Relaxed structures from a DFT study of BuNH2 adsorbed on amorphous Al2O3 with 7.2 OH per nm²

They can include metastable forms and reference structures, such as a clean host or a free molecule. Learned potentials proposed many of the starting structures, and made any amorphous part.

A slab (Al36C4H25NO61), relaxed in r2SCAN+rVV10 with the first 52 atoms held:
127
Lattice="10.3634 0 0 -0.0736 10.699 0 0 0 33" pbc="T T F"
H 0.559 4.656 5
H 9.607 0.713 5.199
H 5.632 10.403 5.731
O 0.467 5.129 5.829
O 9.748 10.666 5.761
H 9.216 6.821 6.071
O 5.081 10.394 6.52
H 5.85 3.325 6.611
H 1.074 0.032 6.696
O 8.667 6.339 6.703
O 9.895 2.857 6.856
O 7.309 9.059 6.923
O 7.394 1.112 7.008
O 5.21 2.731 7.013
O 2.407 3.369 7.13
Al 9.449 4.684 7.081
Al 1.776 5.05 7.104
O 2.843 6.349 7.106
Al 8.641 10.293 7.097
O 1.708 0.529 7.281
Al 1.059 2.227 7.485
Al 5.694 1.061 7.626
O 7.882 4.029 7.639
O 9.609 8.793 7.656
Al 5.698 9.097 7.78
Al 8.473 2.212 7.85
Al 8.071 7.673 7.858
O 3.776 9.044 8.201
Al 3.864 3.176 8.336
O 0.419 4.942 8.326
O 9.387 0.712 8.424
Al 3.141 7.388 8.432
O 4.031 1.361 8.509
O 6.329 7.542 8.528
Al 2.936 10.63 8.5
O 5.972 10.427 8.972
Al 6.879 4.149 9.114
O 0.801 2.328 9.245
O 5.134 4.168 9.174
Al 10.305 8.272 9.16
O 1.593 7.613 9.329
O 9.011 7.104 9.36
O 7.605 2.534 9.503
O 2.728 4.054 9.619
Al 0.226 0.58 9.739
O 4.096 6.629 9.674
Al 0.954 4.024 9.782
O 1.936 10.629 9.955
O 7.274 5.504 10.122
Al 5.875 6.843 10.183
O 9.971 9.604 10.252
Al 4.009 4.947 10.604
Al 5.899 10.124 10.645
Al 8.887 5.939 10.72
O 10.038 4.537 10.948
Al 8.037 1.819 11.083
Al 1.994 7.263 11.077
O 9.756 1.321 11.218
O 6.375 8.448 11.203
O 4.396 10.536 11.505
O 6.89 0.575 11.577
O 2.478 5.645 11.564
O 5.234 5.974 11.612
O 4.533 3.551 11.745
O 0.269 7.418 11.653
Al 2.56 10.392 11.684
Al 10.098 9.119 11.898
O 2.75 8.528 12.053
O 7.705 3.132 12.199
O 2.316 1.425 12.335
O 8.594 5.934 12.536
O 0.892 10.215 12.529
Al 0.412 1.194 12.717
Al 6.045 3.341 12.745
Al 3.511 2.59 12.825
Al 9.566 4.343 12.813
Al 7.067 8.472 12.886
Al 5.359 0.231 13.043
O 8.815 8.634 12.965
Al 2.254 5.34 13.301
Al 5.148 6.132 13.311
O 0.264 2.903 13.36
Al 9.957 6.995 13.421
O 5.1 1.916 13.49
O 0.532 5.465 13.517
H 1.191 3.254 13.653
O 2.638 3.731 13.8
O 6.629 9.981 13.785
O 9.434 0.888 13.95
O 6.031 4.695 13.875
O 3.5 6.545 13.873
O 6.47 7.153 13.868
Al 2.863 8.316 13.918
O 3.902 9.974 13.914
O 1.009 8.008 14.139
O 8.641 4.124 14.416
Al 7.586 5.622 14.389
Al 8.063 10.619 14.642
Al 9.197 2.492 14.878
O 8.954 6.798 14.947
H 3.918 10.038 14.885
H 0.86 8.271 15.055
H 8.702 7.675 15.311
O 7.654 1.517 15.391
O 3.025 8.575 15.69
H 5.739 3.403 15.802
O 8.471 9.398 15.825
H 4.106 1.518 15.919
H 6.972 1.748 16.021
H 4.903 5.741 16.121
O 10.138 2.49 16.327
H 3.359 3.854 16.29
H 3.009 7.808 16.261
H 0.451 3.159 16.433
N 6.981 5.677 16.355
H 9.058 9.673 16.532
H 7.135 6.65 16.611
C 5.438 3.77 16.786
C 5.621 5.275 16.8
C 3.797 1.851 16.914
H 7.683 5.149 16.872
H 2.753 1.564 17.049
C 3.99 3.357 17.034
H 6.094 3.315 17.543
H 4.393 1.308 17.653
H 5.427 5.671 17.803
H 3.665 3.703 18.022

A slab (Al36C4H25NO61), relaxed in r2SCAN+rVV10 with the first 52 atoms held:
127
Lattice="10.3634 0 0 -0.0736 10.699 0 0 0 33" pbc="T T F"
H 0.559 4.656 5
H 9.607 0.713 5.199
H 5.632 10.403 5.731
O 0.467 5.129 5.829
O 9.748 10.666 5.761
H 9.216 6.821 6.071
O 5.081 10.394 6.52
H 5.85 3.325 6.611
H 1.074 0.032 6.696
O 8.667 6.339 6.703
O 9.895 2.857 6.856
O 7.309 9.059 6.923
O 7.394 1.112 7.008
O 5.21 2.731 7.013
O 2.407 3.369 7.13
Al 9.449 4.684 7.081
Al 1.776 5.05 7.104
O 2.843 6.349 7.106
Al 8.641 10.293 7.097
O 1.708 0.529 7.281
Al 1.059 2.227 7.485
Al 5.694 1.061 7.626
O 7.882 4.029 7.639
O 9.609 8.793 7.656
Al 5.698 9.097 7.78
Al 8.473 2.212 7.85
Al 8.071 7.673 7.858
O 3.776 9.044 8.201
Al 3.864 3.176 8.336
O 0.419 4.942 8.326
O 9.387 0.712 8.424
Al 3.141 7.388 8.432
O 4.031 1.361 8.509
O 6.329 7.542 8.528
Al 2.936 10.63 8.5
O 5.972 10.427 8.972
Al 6.879 4.149 9.114
O 0.801 2.328 9.245
O 5.134 4.168 9.174
Al 10.305 8.272 9.16
O 1.593 7.613 9.329
O 9.011 7.104 9.36
O 7.605 2.534 9.503
O 2.728 4.054 9.619
Al 0.226 0.58 9.739
O 4.096 6.629 9.674
Al 0.954 4.024 9.782
O 1.936 10.629 9.955
O 7.274 5.504 10.122
Al 5.875 6.843 10.183
O 9.971 9.604 10.252
Al 4.009 4.947 10.604
Al 5.897 10.122 10.645
Al 8.885 5.94 10.72
O 10.04 4.539 10.95
Al 8.031 1.819 11.084
Al 1.993 7.265 11.077
O 9.754 1.325 11.213
O 6.374 8.446 11.205
O 4.395 10.537 11.504
O 6.89 0.568 11.579
O 2.475 5.644 11.56
O 5.236 5.973 11.613
O 0.269 7.421 11.655
Al 2.559 10.393 11.683
O 4.527 3.555 11.753
Al 10.096 9.122 11.898
O 2.747 8.531 12.051
O 7.688 3.128 12.197
O 2.313 1.428 12.331
O 8.598 5.937 12.537
O 0.889 10.219 12.529
Al 0.41 1.198 12.708
Al 3.508 2.588 12.828
Al 6.037 3.338 12.759
Al 9.583 4.352 12.812
Al 7.067 8.473 12.889
Al 5.358 0.231 13.044
O 8.815 8.637 12.965
Al 2.257 5.341 13.298
Al 5.151 6.13 13.312
O 0.273 2.904 13.363
Al 9.957 7.003 13.424
O 5.09 1.913 13.496
O 0.537 5.473 13.52
H 1.207 3.255 13.652
O 2.632 3.731 13.804
O 6.627 9.982 13.79
O 9.421 0.896 13.93
O 6.026 4.694 13.89
O 3.499 6.55 13.86
O 6.475 7.149 13.87
Al 2.862 8.319 13.916
O 3.9 9.973 13.912
O 1.01 8.013 14.143
O 8.649 4.122 14.396
Al 7.591 5.622 14.378
Al 8.064 10.624 14.64
Al 9.2 2.494 14.863
O 8.953 6.803 14.948
H 3.919 10.033 14.882
H 0.873 8.254 15.067
H 8.691 7.671 15.322
O 7.652 1.529 15.392
O 3.025 8.571 15.689
O 8.482 9.417 15.829
H 4.556 5.895 15.982
H 7.06 1.706 16.121
H 5.939 3.791 16.154
O 10.112 2.502 16.331
H 1.976 5.686 16.313
H 3.043 7.803 16.258
H 0.542 3.034 16.373
H 3.467 3.715 16.448
N 7.136 5.488 16.37
H 9.094 9.689 16.515
H 8.034 5.146 16.709
H 7.031 6.42 16.766
C 6.037 4.616 16.861
C 4.729 5.38 16.932
C 3.536 4.48 17.229
C 2.228 5.259 17.288
H 1.393 4.627 17.593
H 4.806 6.161 17.7
H 6.29 4.211 17.846
H 2.29 6.081 18.009
H 3.699 3.957 18.178

A slab (Al36C4H25NO61), relaxed in r2SCAN+rVV10 with the first 52 atoms held:
127
Lattice="10.3634 0 0 -0.0736 10.699 0 0 0 33" pbc="T T F"
H 0.559 4.656 5
H 9.607 0.713 5.199
H 5.632 10.403 5.731
O 0.467 5.129 5.829
O 9.748 10.666 5.761
H 9.216 6.821 6.071
O 5.081 10.394 6.52
H 5.85 3.325 6.611
H 1.074 0.032 6.696
O 8.667 6.339 6.703
O 9.895 2.857 6.856
O 7.309 9.059 6.923
O 7.394 1.112 7.008
O 5.21 2.731 7.013
O 2.407 3.369 7.13
Al 9.449 4.684 7.081
Al 1.776 5.05 7.104
O 2.843 6.349 7.106
Al 8.641 10.293 7.097
O 1.708 0.529 7.281
Al 1.059 2.227 7.485
Al 5.694 1.061 7.626
O 7.882 4.029 7.639
O 9.609 8.793 7.656
Al 5.698 9.097 7.78
Al 8.473 2.212 7.85
Al 8.071 7.673 7.858
O 3.776 9.044 8.201
Al 3.864 3.176 8.336
O 0.419 4.942 8.326
O 9.387 0.712 8.424
Al 3.141 7.388 8.432
O 4.031 1.361 8.509
O 6.329 7.542 8.528
Al 2.936 10.63 8.5
O 5.972 10.427 8.972
Al 6.879 4.149 9.114
O 0.801 2.328 9.245
O 5.134 4.168 9.174
Al 10.305 8.272 9.16
O 1.593 7.613 9.329
O 9.011 7.104 9.36
O 7.605 2.534 9.503
O 2.728 4.054 9.619
Al 0.226 0.58 9.739
O 4.096 6.629 9.674
Al 0.954 4.024 9.782
O 1.936 10.629 9.955
O 7.274 5.504 10.122
Al 5.875 6.843 10.183
O 9.971 9.604 10.252
Al 4.009 4.947 10.604
Al 5.897 10.126 10.645
Al 8.886 5.938 10.719
O 10.038 4.537 10.948
Al 8.035 1.822 11.084
Al 1.995 7.264 11.076
O 9.754 1.321 11.218
O 6.373 8.449 11.2
O 4.395 10.538 11.504
O 6.888 0.577 11.577
O 2.478 5.645 11.563
O 5.235 5.972 11.614
O 4.536 3.551 11.747
O 0.271 7.421 11.653
Al 2.558 10.392 11.684
Al 10.097 9.122 11.897
O 2.752 8.528 12.053
O 7.701 3.133 12.202
O 2.314 1.426 12.332
O 8.595 5.937 12.534
O 0.892 10.216 12.529
Al 0.41 1.194 12.717
Al 3.51 2.588 12.821
Al 6.043 3.341 12.757
Al 9.567 4.347 12.813
Al 7.066 8.472 12.881
Al 5.354 0.232 13.043
O 8.813 8.638 12.961
Al 2.255 5.341 13.301
Al 5.147 6.129 13.314
O 0.261 2.904 13.361
Al 9.961 6.997 13.417
O 5.094 1.915 13.499
O 0.533 5.466 13.515
H 1.19 3.255 13.649
O 2.634 3.729 13.792
O 6.622 9.979 13.781
O 9.434 0.887 13.949
O 6.027 4.694 13.892
O 3.5 6.544 13.873
O 6.47 7.153 13.862
Al 2.865 8.315 13.918
O 3.894 9.978 13.913
O 1.012 8.01 14.139
O 8.641 4.132 14.414
Al 7.587 5.627 14.387
Al 8.056 10.623 14.634
Al 9.189 2.495 14.873
O 8.96 6.807 14.941
H 3.91 10.045 14.883
H 0.863 8.264 15.057
H 8.709 7.685 15.302
O 7.639 1.528 15.363
O 3.034 8.568 15.69
O 8.457 9.405 15.822
H 6.915 1.794 15.928
H 5.538 3.393 15.917
H 2.937 3.55 16.197
O 10.109 2.484 16.332
H 4.921 5.697 16.252
H 3.015 7.797 16.255
H 0.478 3.092 16.424
N 7.007 5.743 16.351
H 7.094 6.742 16.532
H 9.044 9.683 16.529
C 5.609 3.768 16.942
C 5.703 5.283 16.891
H 7.766 5.308 16.874
C 3.071 3.787 17.255
H 6.536 3.38 17.388
H 2.98 4.871 17.364
H 4.414 2.187 17.758
H 2.255 3.333 17.821
C 4.417 3.281 17.765
H 5.56 5.694 17.897
H 4.555 3.579 18.81

A slab (Al36C4H25NO61), relaxed in r2SCAN+rVV10 with the first 52 atoms held:
127
Lattice="10.3634 0 0 -0.0736 10.699 0 0 0 33" pbc="T T F"
H 0.559 4.656 5
H 9.607 0.713 5.199
H 5.632 10.403 5.731
O 0.467 5.129 5.829
O 9.748 10.666 5.761
H 9.216 6.821 6.071
O 5.081 10.394 6.52
H 5.85 3.325 6.611
H 1.074 0.032 6.696
O 8.667 6.339 6.703
O 9.895 2.857 6.856
O 7.309 9.059 6.923
O 7.394 1.112 7.008
O 5.21 2.731 7.013
O 2.407 3.369 7.13
Al 9.449 4.684 7.081
Al 1.776 5.05 7.104
O 2.843 6.349 7.106
Al 8.641 10.293 7.097
O 1.708 0.529 7.281
Al 1.059 2.227 7.485
Al 5.694 1.061 7.626
O 7.882 4.029 7.639
O 9.609 8.793 7.656
Al 5.698 9.097 7.78
Al 8.473 2.212 7.85
Al 8.071 7.673 7.858
O 3.776 9.044 8.201
Al 3.864 3.176 8.336
O 0.419 4.942 8.326
O 9.387 0.712 8.424
Al 3.141 7.388 8.432
O 4.031 1.361 8.509
O 6.329 7.542 8.528
Al 2.936 10.63 8.5
O 5.972 10.427 8.972
Al 6.879 4.149 9.114
O 0.801 2.328 9.245
O 5.134 4.168 9.174
Al 10.305 8.272 9.16
O 1.593 7.613 9.329
O 9.011 7.104 9.36
O 7.605 2.534 9.503
O 2.728 4.054 9.619
Al 0.226 0.58 9.739
O 4.096 6.629 9.674
Al 0.954 4.024 9.782
O 1.936 10.629 9.955
O 7.274 5.504 10.122
Al 5.875 6.843 10.183
O 9.971 9.604 10.252
Al 4.009 4.947 10.604
Al 8.885 5.935 10.694
Al 5.943 10.138 10.66
O 10.057 4.556 10.961
Al 8.058 1.8 11.065
Al 1.97 7.266 11.084
O 9.796 1.37 11.195
O 6.341 8.416 11.175
O 7.153 0.401 11.492
O 4.434 10.544 11.529
O 2.456 5.643 11.568
O 5.23 5.952 11.618
O 0.247 7.449 11.694
Al 2.561 10.373 11.733
O 4.508 3.558 11.776
Al 10.044 9.153 11.899
O 2.741 8.503 12.066
O 7.609 3.062 12.197
O 2.277 1.447 12.291
O 8.607 5.933 12.509
O 0.865 10.214 12.536
Al 0.409 1.204 12.684
Al 3.455 2.601 12.807
Al 5.995 3.287 12.796
Al 9.686 4.383 12.811
Al 7.005 8.508 12.84
O 8.758 8.661 12.976
Al 5.077 0.152 13.201
Al 2.257 5.361 13.311
Al 5.114 6.12 13.318
O 0.279 2.911 13.351
O 5.002 1.884 13.521
Al 9.942 7.057 13.461
O 0.54 5.528 13.552
H 1.222 3.249 13.679
O 2.596 3.737 13.805
O 6.472 7.133 13.792
O 6.451 9.968 13.764
O 9.392 0.886 13.89
O 6.037 4.692 13.918
O 3.484 6.558 13.882
O 3.478 10.13 13.856
Al 2.807 8.352 13.957
Al 7.627 5.628 14.077
O 0.956 8.055 14.217
O 8.658 4.149 14.344
Al 7.953 10.655 14.529
H 2.981 10.696 14.668
Al 9.142 2.488 14.774
O 8.829 6.755 14.941
O 7.539 1.593 15.203
H 0.887 8.137 15.177
H 8.508 7.604 15.31
H 1.458 1.021 15.703
O 3.02 8.472 15.736
N 2.381 0.592 15.808
H 6.838 1.839 15.807
O 8.325 9.47 15.751
H 3.486 2.361 15.95
H 5.027 0.37 16.215
O 10.172 2.356 16.171
H 3.204 7.644 16.181
H 2.192 10.416 16.321
H 8.906 9.737 16.465
C 3.235 1.508 16.587
H 0.099 3.163 16.596
C 4.492 0.808 17.068
H 5.729 2.572 17.201
H 2.682 1.901 17.45
H 7.183 0.491 17.673
H 4.143 10.653 17.697
C 5.411 1.741 17.848
C 6.617 1.023 18.441
H 4.839 2.221 18.65
H 7.295 1.718 18.937
H 6.294 0.282 19.175
